Relaxed structures from a DFT study of N on O's site at the inversion domain boundary of the type IDB* on (10-10) in ZnO (P63mc)

They can include metastable forms and reference structures, such as a clean host or a free molecule. Learned potentials proposed many of the starting structures, and made any amorphous part.

A guest at one site (NO143Zn144, charge -1), relaxed in r2SCAN:
288
Lattice="9.7068 0 0 0 10.4233 0 0 0 33.7427" pbc="T T T"
O 3.243 3.226 0.837
O 9.696 3.226 0.837
Zn 3.239 0.006 0.876
Zn 9.701 0.006 0.876
O 6.469 3.219 0.875
Zn 0.019 5.197 0.9
Zn 3.214 5.197 0.9
Zn 6.47 5.194 0.895
O 3.246 8.449 0.865
O 6.47 8.438 0.871
O 9.694 8.449 0.865
Zn 6.47 10.42 0.885
O 1.617 0.609 1.772
O 4.856 0.632 1.802
O 8.084 0.631 1.802
Zn 4.834 2.618 1.829
Zn 8.105 2.618 1.828
O 4.849 5.83 1.808
O 8.09 5.829 1.807
O 1.616 5.892 1.795
Zn 4.85 7.805 1.814
Zn 8.09 7.805 1.814
Zn 1.617 7.852 1.821
Zn 1.616 2.627 1.872
Zn 4.855 0.006 3.676
Zn 8.086 0.006 3.676
Zn 1.617 0.076 3.677
N 1.617 3.233 3.68
O 4.876 3.228 3.693
O 8.065 3.228 3.692
Zn 1.617 5.148 3.679
Zn 4.833 5.2 3.691
Zn 8.107 5.2 3.69
O 4.862 8.448 3.67
O 8.079 8.448 3.67
O 1.617 8.499 3.676
O 3.26 0.603 4.629
O 6.47 0.613 4.622
O 9.681 0.603 4.629
Zn 0.052 2.617 4.574
Zn 3.183 2.617 4.575
Zn 6.471 2.59 4.618
O 6.47 5.828 4.61
O 3.243 5.888 4.614
O 9.698 5.888 4.613
Zn 0.008 7.845 4.594
Zn 3.226 7.845 4.594
Zn 6.47 7.798 4.595
Zn 0.001 5.193 6.449
Zn 3.233 5.193 6.45
Zn 3.237 -0.001 6.486
Zn 9.704 -0.001 6.486
O 3.259 3.221 6.511
O 6.471 3.217 6.502
O 9.683 3.22 6.51
Zn 6.47 5.196 6.475
O 0 8.441 6.49
O 3.234 8.441 6.491
O 6.471 8.425 6.479
Zn 6.471 10.405 6.484
O 1.617 0.594 7.408
O 4.86 0.577 7.421
O 8.082 0.577 7.421
Zn 1.617 2.627 7.359
Zn 4.857 2.607 7.396
Zn 8.085 2.607 7.396
O 1.617 5.794 7.393
O 4.851 5.798 7.399
O 8.09 5.797 7.398
Zn 1.617 7.817 7.372
Zn 4.85 7.819 7.373
Zn 8.092 7.819 7.373
Zn 1.618 5.818 9.345
Zn 1.618 0.627 9.358
Zn 4.855 0.61 9.372
Zn 8.088 0.61 9.372
O 4.858 2.638 9.382
O 8.085 2.638 9.382
O 1.618 2.652 9.36
Zn 4.852 5.825 9.351
Zn 8.09 5.825 9.351
O 1.618 7.851 9.359
O 4.854 7.857 9.36
O 8.09 7.857 9.36
O 0.005 0.019 10.291
O 3.231 0.019 10.291
O 6.472 0.013 10.3
Zn 0.002 3.251 10.256
Zn 3.234 3.251 10.256
Zn 6.472 3.253 10.269
O 0 5.233 10.284
O 3.236 5.233 10.284
O 6.471 5.235 10.285
Zn 0.003 8.461 10.252
Zn 3.233 8.461 10.252
Zn 6.472 8.457 10.256
Zn 0.002 0.664 12.145
Zn 3.235 0.664 12.144
Zn 0.001 5.876 12.139
Zn 3.235 5.876 12.139
Zn 6.472 5.875 12.142
O 0.001 7.851 12.148
O 3.236 7.851 12.148
Zn 6.472 0.665 12.151
O 0.002 2.639 12.153
O 3.235 2.639 12.153
O 6.472 2.639 12.162
O 6.472 7.849 12.152
O 1.618 0.035 13.086
O 4.852 0.035 13.086
O 8.092 0.035 13.087
Zn 1.618 3.269 13.069
Zn 4.851 3.269 13.07
Zn 8.092 3.269 13.07
O 1.618 5.248 13.082
O 4.853 5.248 13.082
O 8.091 5.248 13.082
Zn 1.618 8.48 13.065
Zn 4.853 8.48 13.066
Zn 8.09 8.48 13.066
Zn 1.618 0.668 14.943
Zn 4.853 0.668 14.944
Zn 8.09 0.668 14.944
O 1.618 2.646 14.95
Zn 1.618 5.88 14.94
Zn 4.854 5.88 14.94
Zn 8.09 5.88 14.94
O 1.618 7.858 14.947
O 4.854 7.858 14.948
O 8.09 7.858 14.948
O 4.853 2.646 14.951
O 8.09 2.646 14.952
O 0.001 0.041 15.885
O 3.236 0.041 15.885
O 6.472 0.041 15.884
Zn 0.001 3.275 15.874
Zn 3.235 3.275 15.874
Zn 6.472 3.275 15.873
O 0.001 5.253 15.882
O 3.236 5.253 15.882
O 6.472 5.253 15.882
Zn 0.001 8.486 15.872
Zn 3.236 8.486 15.872
Zn 6.472 8.486 15.871
Zn 0.001 0.669 17.747
Zn 3.236 0.669 17.747
Zn 6.472 0.669 17.746
O 0.001 2.647 17.748
O 3.236 2.647 17.748
O 6.472 2.647 17.747
Zn 0.001 5.881 17.745
Zn 3.236 5.881 17.745
Zn 6.472 5.881 17.745
O 0.001 7.859 17.747
O 3.236 7.859 17.746
O 6.472 7.859 17.746
O 1.618 0.041 18.683
O 4.854 0.041 18.683
O 8.089 0.041 18.683
Zn 1.618 3.275 18.676
Zn 4.854 3.275 18.676
Zn 8.089 3.275 18.676
O 1.618 5.253 18.682
O 4.854 5.253 18.682
O 8.089 5.253 18.682
Zn 1.618 8.486 18.676
Zn 4.854 8.486 18.675
Zn 8.089 8.486 18.675
O 1.618 2.643 20.545
O 4.853 2.643 20.545
O 8.089 2.643 20.545
O 1.618 7.854 20.545
O 4.854 7.854 20.545
O 8.089 7.854 20.545
Zn 1.618 0.664 20.553
Zn 4.854 0.664 20.552
Zn 8.089 0.664 20.552
Zn 1.618 5.876 20.552
Zn 4.854 5.876 20.552
Zn 8.089 5.876 20.552
O 0 0.035 21.481
O 3.236 0.035 21.481
O 6.471 0.035 21.481
Zn 0 3.272 21.473
Zn 3.236 3.272 21.473
Zn 6.471 3.272 21.472
O 0 5.247 21.481
O 3.236 5.247 21.481
O 6.471 5.247 21.481
Zn 0 8.483 21.473
Zn 3.236 8.483 21.473
Zn 6.471 8.483 21.473
O 0 2.627 23.338
O 3.235 2.627 23.338
O 6.471 2.627 23.337
O 0 7.838 23.338
O 3.235 7.838 23.338
O 6.471 7.838 23.338
Zn 0 0.646 23.365
Zn 3.235 0.646 23.365
Zn 6.471 0.645 23.365
Zn 0 5.857 23.365
Zn 3.235 5.857 23.366
Zn 6.471 5.857 23.365
O 1.618 0.039 24.27
O 4.853 0.039 24.269
O 8.089 0.039 24.269
Zn 1.617 3.222 24.257
Zn 4.853 3.223 24.255
Zn 8.089 3.223 24.255
O 1.618 5.252 24.271
O 4.853 5.252 24.27
O 8.089 5.252 24.27
Zn 1.618 8.432 24.258
Zn 4.853 8.432 24.258
Zn 8.089 8.432 24.258
O 1.617 3.173 26.217
O 4.852 3.174 26.215
O 8.088 3.174 26.215
Zn 1.617 5.202 26.248
Zn 4.853 5.202 26.247
Zn 8.088 5.202 26.247
O 1.617 8.385 26.219
O 4.852 8.384 26.219
O 8.088 8.384 26.219
Zn 1.617 10.413 26.246
Zn 4.852 10.413 26.244
Zn 8.089 10.413 26.245
O 3.235 0.591 27.146
O 6.47 0.591 27.144
O 9.706 0.591 27.146
Zn 3.235 2.572 27.138
Zn 6.47 2.572 27.137
Zn 9.705 2.572 27.138
O 3.235 5.803 27.149
O 6.47 5.803 27.149
O 9.706 5.803 27.149
Zn 3.235 7.783 27.142
Zn 6.47 7.783 27.141
Zn 9.706 7.783 27.142
O 3.236 3.196 29.002
O 6.47 3.197 28.999
O 9.704 3.196 29.002
Zn 3.235 5.17 29.035
Zn 6.47 5.171 29.035
Zn 9.705 5.17 29.035
O 3.235 8.407 29.008
O 6.47 8.406 29.007
O 9.705 8.406 29.008
Zn 3.235 10.381 29.03
Zn 6.47 10.38 29.027
Zn 9.705 10.381 29.03
O 1.617 0.594 29.937
O 4.854 0.594 29.936
O 8.086 0.594 29.936
Zn 1.617 2.573 29.945
Zn 4.855 2.574 29.95
Zn 8.085 2.574 29.95
O 1.617 5.807 29.943
O 4.853 5.806 29.946
O 8.087 5.806 29.946
Zn 1.617 7.785 29.957
Zn 4.852 7.783 29.956
Zn 8.088 7.783 29.956
O 1.616 3.211 31.793
O 4.859 3.209 31.798
O 8.08 3.209 31.798
Zn 1.617 5.188 31.834
Zn 4.851 5.185 31.836
Zn 8.089 5.185 31.836
O 1.617 8.42 31.809
O 4.854 8.419 31.808
O 8.086 8.42 31.808
Zn 1.617 10.399 31.825
Zn 4.855 10.398 31.823
Zn 8.084 10.398 31.823
O 3.238 0.609 32.727
O 6.47 0.609 32.741
O 9.702 0.609 32.727
Zn 3.234 2.589 32.747
Zn 9.706 2.589 32.747
O 3.235 5.822 32.745
O 9.705 5.822 32.745
Zn 6.47 2.59 32.767
O 6.47 5.819 32.75
Zn 3.234 7.798 32.764
Zn 6.47 7.797 32.763
Zn 9.706 7.798 32.764

A guest at one site (NO143Zn144, charge -1), relaxed in r2SCAN:
288
Lattice="9.7068 0 0 0 10.4233 0 0 0 33.7427" pbc="T T T"
Zn 0.053 0.024 0.905
Zn 3.183 0.024 0.905
O 6.471 3.232 0.875
O 3.244 3.291 0.87
O 9.699 3.291 0.87
Zn 6.472 5.205 0.883
Zn 0.01 5.251 0.884
Zn 3.227 5.251 0.884
O 3.261 8.429 0.855
O 6.472 8.439 0.863
O 9.683 8.429 0.855
Zn 6.471 10.42 0.862
N 1.618 0.632 1.809
O 4.877 0.627 1.794
O 8.066 0.627 1.794
Zn 1.618 2.546 1.807
Zn 4.834 2.598 1.795
Zn 8.109 2.598 1.795
O 4.862 5.846 1.816
O 8.081 5.847 1.816
O 1.618 5.898 1.81
Zn 4.856 7.827 1.808
Zn 8.088 7.827 1.808
Zn 1.618 7.897 1.809
Zn 1.618 0.021 3.615
Zn 4.836 0.012 3.657
Zn 8.107 0.012 3.657
O 4.851 3.222 3.678
O 8.092 3.222 3.678
O 1.618 3.285 3.691
Zn 1.618 5.246 3.664
Zn 4.852 5.199 3.672
Zn 8.092 5.199 3.672
O 1.618 8.425 3.714
O 4.857 8.447 3.683
O 8.086 8.447 3.683
O 3.245 0.615 4.649
O 6.471 0.608 4.609
O 9.698 0.615 4.649
Zn 0.021 2.583 4.579
Zn 3.215 2.583 4.579
Zn 6.472 2.58 4.583
O 3.247 5.837 4.621
O 6.472 5.826 4.615
O 9.696 5.837 4.621
Zn 3.24 7.814 4.602
Zn 6.472 7.804 4.592
Zn 9.703 7.814 4.602
O 0 3.211 6.48
O 3.236 3.211 6.48
O 6.471 3.208 6.475
Zn 0 5.188 6.473
Zn 3.236 5.188 6.473
Zn 6.471 5.187 6.474
O 3.24 8.422 6.497
O 6.471 8.421 6.483
O 9.703 8.422 6.497
Zn 0 10.403 6.488
Zn 3.236 10.403 6.488
Zn 6.472 10.404 6.467
O 1.618 0.575 7.42
O 4.861 0.573 7.415
O 8.082 0.573 7.415
Zn 1.618 2.601 7.373
Zn 4.853 2.598 7.37
Zn 8.09 2.598 7.37
O 1.618 5.787 7.405
O 4.855 5.786 7.406
O 8.088 5.786 7.406
Zn 1.618 7.815 7.378
Zn 4.857 7.814 7.382
Zn 8.086 7.814 7.382
Zn 1.618 0.617 9.37
Zn 4.856 0.615 9.365
Zn 8.087 0.615 9.365
O 1.618 2.647 9.36
O 4.854 2.646 9.358
O 8.089 2.646 9.357
Zn 1.618 5.823 9.359
Zn 4.854 5.822 9.361
Zn 8.089 5.822 9.361
O 1.618 7.853 9.364
O 4.855 7.853 9.365
O 8.088 7.853 9.365
O 3.238 0.019 10.292
O 6.471 0.019 10.296
O 9.705 0.019 10.292
Zn -0.001 3.25 10.255
Zn 3.237 3.25 10.255
Zn 6.471 3.249 10.255
O 0 5.231 10.289
O 3.236 5.231 10.289
O 6.471 5.23 10.29
Zn 0 8.461 10.257
Zn 3.236 8.461 10.257
Zn 6.471 8.461 10.261
Zn -0.001 0.664 12.149
Zn 3.236 0.664 12.149
O 0 2.639 12.149
O 3.236 2.639 12.149
O 6.471 2.639 12.149
Zn 0 5.876 12.145
Zn 3.236 5.876 12.145
Zn 6.471 5.875 12.146
Zn 6.471 0.664 12.151
O 6.471 7.849 12.153
O 0 7.85 12.15
O 3.236 7.85 12.15
O 1.618 0.035 13.085
O 4.853 0.034 13.087
O 8.089 0.034 13.087
Zn 1.618 3.268 13.068
Zn 4.853 3.268 13.069
Zn 8.089 3.268 13.069
O 1.618 5.246 13.083
O 4.853 5.246 13.084
O 8.09 5.246 13.084
Zn 1.618 8.479 13.069
Zn 4.853 8.479 13.07
Zn 8.09 8.479 13.07
Zn 1.618 0.667 14.945
Zn 4.853 0.667 14.947
Zn 8.089 0.667 14.947
O 1.618 2.645 14.947
O 4.854 2.645 14.947
O 8.089 2.645 14.947
Zn 1.618 5.878 14.944
Zn 4.853 5.878 14.944
Zn 8.089 5.878 14.944
O 1.618 7.856 14.947
O 4.853 7.856 14.948
O 8.089 7.856 14.948
O 0 0.039 15.883
O 3.235 0.039 15.883
O 6.471 0.039 15.884
Zn 0 3.273 15.874
Zn 3.236 3.273 15.874
Zn 6.471 3.273 15.875
O 0 5.251 15.883
O 3.236 5.251 15.883
O 6.471 5.251 15.883
Zn 0 8.484 15.875
Zn 3.235 8.484 15.875
Zn 6.471 8.484 15.875
Zn 0 0.667 17.749
Zn 3.236 0.667 17.749
Zn 6.471 0.667 17.749
O 0 2.645 17.746
O 3.236 2.645 17.746
O 6.471 2.645 17.746
Zn 0 5.878 17.748
Zn 3.236 5.878 17.748
Zn 6.471 5.878 17.748
O 0 7.856 17.746
O 3.236 7.856 17.746
O 6.471 7.856 17.746
O 1.618 0.038 18.681
O 4.853 0.038 18.681
O 8.089 0.038 18.681
Zn 1.618 3.272 18.678
Zn 4.853 3.272 18.678
Zn 8.089 3.272 18.678
O 1.618 5.25 18.682
O 4.853 5.25 18.682
O 8.089 5.25 18.682
Zn 1.618 8.484 18.677
Zn 4.853 8.483 18.678
Zn 8.089 8.483 18.678
O 1.618 2.64 20.544
O 4.854 2.64 20.545
O 8.089 2.64 20.545
O 1.618 7.851 20.543
O 4.854 7.851 20.543
O 8.089 7.851 20.543
Zn 1.618 0.661 20.553
Zn 4.854 0.661 20.554
Zn 8.089 0.661 20.554
Zn 1.618 5.872 20.554
Zn 4.854 5.872 20.554
Zn 8.089 5.872 20.554
O 0 0.031 21.478
O 3.236 0.031 21.478
O 6.471 0.032 21.479
Zn 0 3.268 21.476
Zn 3.236 3.268 21.476
Zn 6.471 3.268 21.477
O 0 5.243 21.48
O 3.236 5.243 21.48
O 6.471 5.243 21.48
Zn 0 8.48 21.474
Zn 3.236 8.48 21.474
Zn 6.471 8.48 21.475
O 0 2.624 23.339
O 3.236 2.624 23.339
O 6.471 2.624 23.339
O 0.001 7.834 23.336
O 3.235 7.834 23.336
O 6.471 7.834 23.336
Zn 0.001 0.643 23.365
Zn 3.235 0.643 23.365
Zn 6.471 0.642 23.366
Zn 0 5.853 23.367
Zn 3.236 5.853 23.367
Zn 6.471 5.853 23.368
O 1.618 0.036 24.266
O 4.853 0.035 24.264
O 8.09 0.035 24.265
Zn 1.618 3.217 24.263
Zn 4.853 3.217 24.262
Zn 8.09 3.217 24.262
O 1.618 5.247 24.27
O 4.853 5.247 24.269
O 8.089 5.247 24.269
Zn 1.618 8.429 24.258
Zn 4.853 8.429 24.256
Zn 8.09 8.429 24.256
O 1.618 3.174 26.221
O 4.852 3.173 26.221
O 8.09 3.173 26.221
Zn 1.618 5.201 26.249
Zn 4.853 5.2 26.248
Zn 8.09 5.2 26.248
O 1.618 8.385 26.216
O 4.852 8.384 26.214
O 8.091 8.384 26.214
Zn 1.618 10.413 26.245
Zn 4.851 10.413 26.244
Zn 8.092 10.413 26.244
O 0.001 0.593 27.143
O 3.235 0.593 27.143
O 6.471 0.594 27.133
Zn 0.001 2.573 27.149
Zn 3.235 2.573 27.149
Zn 6.471 2.573 27.146
O 0 5.805 27.147
O 3.236 5.805 27.147
O 6.471 5.803 27.144
Zn 0.001 7.785 27.142
Zn 3.235 7.785 27.142
Zn 6.471 7.783 27.135
O 0.002 3.202 29.01
O 3.234 3.202 29.01
O 6.471 3.2 29.008
Zn 0.002 5.176 29.035
Zn 3.234 5.176 29.035
Zn 6.471 5.173 29.032
O 0.001 8.413 29.002
O 3.235 8.413 29.002
O 6.471 8.411 28.996
Zn 0.004 10.389 29.034
Zn 3.232 10.389 29.034
Zn 6.471 10.386 29.019
O 1.618 0.603 29.941
O 4.858 0.603 29.923
O 8.085 0.603 29.923
O 1.618 5.817 29.942
O 4.855 5.812 29.94
O 8.088 5.812 29.94
Zn 4.855 7.79 29.946
Zn 8.088 7.79 29.946
Zn 1.618 2.579 29.968
Zn 4.852 2.58 29.962
Zn 8.091 2.58 29.962
Zn 1.618 7.797 29.956
Zn 1.618 0.005 31.849
O 1.618 3.22 31.817
O 4.853 3.221 31.811
O 8.09 3.221 31.811
Zn 1.618 5.195 31.831
Zn 4.85 5.195 31.83
Zn 8.093 5.195 31.83
O 1.618 8.444 31.801
O 4.861 8.428 31.794
O 8.082 8.428 31.794
Zn 4.857 10.407 31.813
Zn 8.086 10.407 31.813
O 3.26 0.624 32.717
O 6.472 0.621 32.725
O 9.683 0.624 32.717
O 0.001 5.844 32.733
O 3.236 5.844 32.733
O 6.472 5.827 32.745
Zn 3.237 7.824 32.748
Zn 9.706 7.824 32.748
Zn 0.002 2.595 32.784
Zn 3.234 2.595 32.784
Zn 6.472 2.598 32.76
Zn 6.472 7.806 32.752

A guest at one site (NO143Zn144, charge -1), relaxed in r2SCAN:
288
Lattice="9.7068 0 0 0 10.4233 0 0 0 33.7427" pbc="T T T"
Zn 3.237 0.013 0.874
Zn 6.469 0.013 0.874
Zn 0 0.083 0.874
N 0 3.241 0.876
O 3.259 3.236 0.889
O 6.448 3.236 0.889
Zn 0 5.156 0.876
Zn 3.216 5.208 0.888
Zn 6.491 5.208 0.888
O 0 8.507 0.874
O 3.244 8.456 0.868
O 6.462 8.456 0.868
O 1.642 0.612 1.828
O 4.853 0.623 1.82
O 8.064 0.612 1.828
Zn 1.565 2.63 1.778
Zn 4.854 2.604 1.821
Zn 8.142 2.63 1.777
O 4.853 5.839 1.809
O 1.626 5.898 1.813
O 8.081 5.898 1.813
Zn 4.853 7.812 1.799
Zn 1.609 7.857 1.799
Zn 8.098 7.857 1.799
Zn 1.616 5.199 3.642
Zn 8.091 5.199 3.643
Zn 1.619 0.005 3.679
Zn 8.088 0.005 3.679
O 1.642 3.227 3.71
O 4.853 3.225 3.701
O 8.065 3.227 3.71
Zn 4.854 5.202 3.667
O 1.617 8.447 3.693
O 4.853 8.431 3.681
O 8.089 8.447 3.693
Zn 4.853 10.41 3.675
O 0 0.623 4.624
O 3.243 0.606 4.632
O 6.463 0.606 4.632
Zn 0 2.604 4.571
Zn 3.239 2.582 4.608
Zn 6.468 2.582 4.608
O 0 5.821 4.608
O 3.234 5.822 4.614
O 6.472 5.822 4.614
Zn 0 7.793 4.588
Zn 3.232 7.794 4.59
Zn 6.475 7.794 4.59
O 0 3.207 6.482
O 3.239 3.208 6.5
O 6.467 3.208 6.5
Zn 0 5.185 6.464
Zn 3.234 5.186 6.471
Zn 6.473 5.186 6.471
O 0 8.422 6.48
O 3.236 8.417 6.482
O 6.47 8.417 6.482
Zn 0 10.403 6.476
Zn 3.237 10.396 6.487
Zn 6.469 10.396 6.487
O 1.617 0.572 7.41
O 4.853 0.57 7.418
O 8.089 0.572 7.41
Zn 1.614 2.601 7.376
Zn 4.853 2.599 7.392
Zn 8.093 2.601 7.376
O 1.616 5.785 7.401
O 4.853 5.784 7.403
O 8.091 5.785 7.401
Zn 1.616 7.812 7.373
Zn 4.853 7.809 7.375
Zn 8.091 7.812 7.373
Zn 1.617 0.611 9.364
Zn 4.853 0.608 9.372
Zn 8.089 0.611 9.364
O 1.617 2.641 9.362
O 4.853 2.637 9.373
O 8.09 2.641 9.362
Zn 1.617 5.821 9.356
Zn 4.853 5.82 9.358
Zn 8.089 5.821 9.356
O 1.617 7.852 9.357
O 4.853 7.851 9.359
O 8.089 7.852 9.357
O 0 0.015 10.29
O 3.233 0.014 10.292
O 6.473 0.014 10.292
Zn 0 3.247 10.258
Zn 3.233 3.247 10.26
Zn 6.473 3.247 10.26
O 0 5.229 10.285
O 3.234 5.229 10.285
O 6.472 5.229 10.285
Zn 0 8.458 10.255
Zn 3.234 8.456 10.255
Zn 6.472 8.456 10.255
Zn 0 0.661 12.147
Zn 3.234 0.661 12.149
Zn 6.472 0.661 12.149
O 0 2.635 12.149
Zn 0 5.873 12.144
Zn 3.235 5.872 12.144
Zn 6.471 5.872 12.144
O 0 7.847 12.146
O 3.235 7.847 12.147
O 6.471 7.847 12.147
O 3.234 2.635 12.151
O 6.472 2.635 12.151
O 1.617 0.031 13.084
O 4.853 0.032 13.083
O 8.089 0.031 13.084
Zn 1.617 3.265 13.07
Zn 4.853 3.265 13.069
Zn 8.089 3.265 13.07
O 1.617 5.244 13.081
O 4.853 5.244 13.081
O 8.089 5.244 13.081
Zn 1.617 8.476 13.068
Zn 4.853 8.476 13.068
Zn 8.089 8.476 13.068
Zn 1.617 0.664 14.945
Zn 4.853 0.664 14.945
Zn 8.089 0.664 14.945
O 1.617 2.642 14.947
O 4.853 2.642 14.946
O 8.089 2.642 14.947
Zn 1.617 5.876 14.943
Zn 4.853 5.876 14.943
Zn 8.089 5.876 14.943
O 1.617 7.854 14.945
O 4.853 7.854 14.945
O 8.089 7.854 14.945
O 0 0.037 15.882
O 3.235 0.037 15.881
O 6.471 0.037 15.881
Zn 0 3.271 15.875
Zn 3.235 3.271 15.874
Zn 6.471 3.271 15.874
O 0 5.249 15.88
O 3.235 5.249 15.88
O 6.471 5.249 15.88
Zn 0 8.482 15.874
Zn 3.235 8.482 15.874
Zn 6.471 8.482 15.874
Zn 0 0.665 17.748
Zn 3.235 0.665 17.748
Zn 6.471 0.665 17.748
O 0 2.643 17.744
O 3.235 2.643 17.744
O 6.471 2.643 17.744
Zn 0 5.877 17.748
Zn 3.235 5.876 17.747
Zn 6.471 5.877 17.747
O 0 7.855 17.744
O 3.235 7.855 17.744
O 6.471 7.855 17.744
O 1.617 0.037 18.68
O 4.853 0.037 18.679
O 8.089 0.037 18.68
Zn 1.617 3.271 18.677
Zn 4.853 3.271 18.677
Zn 8.089 3.271 18.677
O 1.617 5.249 18.679
O 4.853 5.249 18.679
O 8.089 5.249 18.679
Zn 1.617 8.482 18.678
Zn 4.853 8.482 18.677
Zn 8.089 8.482 18.678
O 1.617 2.638 20.542
O 4.853 2.638 20.541
O 8.089 2.638 20.542
O 1.617 7.85 20.542
O 4.853 7.85 20.542
O 8.089 7.85 20.542
Zn 1.617 0.659 20.553
Zn 4.853 0.659 20.553
Zn 8.089 0.659 20.553
Zn 1.617 5.871 20.554
Zn 4.853 5.871 20.553
Zn 8.089 5.871 20.554
O 0 0.031 21.478
O 3.235 0.03 21.477
O 6.471 0.03 21.477
Zn 0 3.267 21.475
Zn 3.235 3.268 21.473
Zn 6.471 3.268 21.473
O 0 5.242 21.478
O 3.235 5.242 21.478
O 6.471 5.242 21.478
Zn 0 8.479 21.476
Zn 3.235 8.479 21.475
Zn 6.471 8.479 21.475
O 0 2.623 23.335
O 3.235 2.622 23.334
O 6.471 2.622 23.334
O 0 7.834 23.337
O 3.235 7.834 23.336
O 6.472 7.834 23.336
Zn 0 0.641 23.366
Zn 3.235 0.641 23.365
Zn 6.471 0.641 23.365
Zn 0 5.853 23.367
Zn 3.235 5.853 23.366
Zn 6.471 5.853 23.366
O 1.618 0.034 24.265
O 4.853 0.033 24.263
O 8.088 0.034 24.265
Zn 1.618 3.219 24.257
Zn 4.853 3.219 24.255
Zn 8.088 3.219 24.257
O 1.618 5.249 24.268
O 4.853 5.249 24.267
O 8.089 5.249 24.268
Zn 1.618 8.428 24.261
Zn 4.853 8.426 24.259
Zn 8.089 8.428 24.261
O 1.62 3.174 26.213
O 4.853 3.174 26.21
O 8.087 3.174 26.213
Zn 1.618 5.201 26.25
Zn 4.853 5.201 26.249
Zn 8.088 5.201 26.25
O 1.618 8.385 26.218
O 4.853 8.384 26.217
O 8.089 8.385 26.218
Zn 1.618 10.413 26.245
Zn 4.853 10.412 26.242
Zn 8.088 10.413 26.245
O 0 0.594 27.138
O 3.237 0.595 27.138
O 6.469 0.595 27.138
Zn 0 2.575 27.136
Zn 3.238 2.575 27.141
Zn 6.469 2.575 27.141
O 0 5.807 27.144
O 3.236 5.806 27.147
O 6.47 5.806 27.147
Zn 0 7.787 27.147
Zn 3.236 7.785 27.146
Zn 6.471 7.785 27.146
O 0 3.209 28.991
O 3.243 3.207 28.996
O 6.464 3.207 28.996
Zn 0 5.183 29.038
Zn 3.235 5.18 29.04
Zn 6.472 5.18 29.04
O 0 8.418 29.007
O 3.237 8.417 29.006
O 6.469 8.417 29.006
Zn 0 10.393 29.03
Zn 3.239 10.392 29.027
Zn 6.468 10.392 29.027
O 1.621 0.609 29.925
O 4.853 0.608 29.939
O 8.085 0.609 29.925
Zn 1.618 2.589 29.944
Zn 8.089 2.589 29.944
O 1.618 5.822 29.943
O 4.853 5.819 29.948
O 8.088 5.822 29.943
Zn 4.854 2.59 29.964
Zn 1.618 7.798 29.96
Zn 4.853 7.797 29.959
Zn 8.089 7.798 29.96
Zn 1.622 0.009 31.818
Zn 4.853 -0.001 31.827
Zn 8.085 0.009 31.818
O 1.627 3.229 31.776
O 4.853 3.222 31.815
O 8.08 3.229 31.776
Zn 1.598 5.2 31.842
Zn 4.854 5.197 31.837
Zn 8.11 5.2 31.841
O 4.853 8.441 31.811
O 1.629 8.452 31.805
O 8.078 8.452 31.805
O 0 0.614 32.712
O 3.239 0.636 32.743
O 6.468 0.636 32.743
O 3.233 5.835 32.748
O 6.474 5.835 32.748
O 0 5.897 32.736
Zn 0 2.632 32.812
Zn 3.218 2.623 32.769
Zn 6.489 2.623 32.769
Zn 3.234 7.811 32.755
Zn 6.473 7.811 32.755
Zn 0 7.858 32.763
